Relaxed crystal structures

ZrBe2 (P63/mmc), relaxed in PBEsol:
{"group": "P6_3/mmc", "cell": {"a": 3.796, "c": 6.403}, "sites": [["Zr", "2b", 0, 0, 0.25], ["Be", "4f", "1/3", "2/3", 0.0185]]}

Zr2BeB3 (Pmm2), relaxed in r2SCAN:
{"group": "Pmm2", "cell": {"a": 3.282, "b": 3.508, "c": 5.714}, "sites": [["Zr", "1a", 0, 0, 0.005], ["Zr", "1c", 0.5, 0, 0.5143], ["Be", "1b", 0, 0.5, 0.3402], ["B", "1b", 0, 0.5, 0.6855], ["B", "1d", 0.5, 0.5, 0.1625], ["B", "1d", 0.5, 0.5, 0.8467]]}

ZrBeB (Immm), relaxed in r2SCAN:
{"group": "Immm", "cell": {"a": 3.399, "b": 5.921, "c": 7.021}, "sites": [["Zr", "4i", 0, 0, 0.2449], ["Be", "4g", 0, 0.3249, 0], ["B", "4h", 0, 0.3466, 0.5]]}

ZrBeB (P63/mmc), relaxed in r2SCAN:
{"group": "P6_3/mmc", "cell": {"a": 3.418, "c": 13.916}, "sites": [["Zr", "2a", 0, 0, 0], ["Zr", "2b", 0, 0, 0.25], ["B", "4f", "1/3", "2/3", 0.1223], ["Be", "4f", "1/3", "2/3", 0.6272]]}
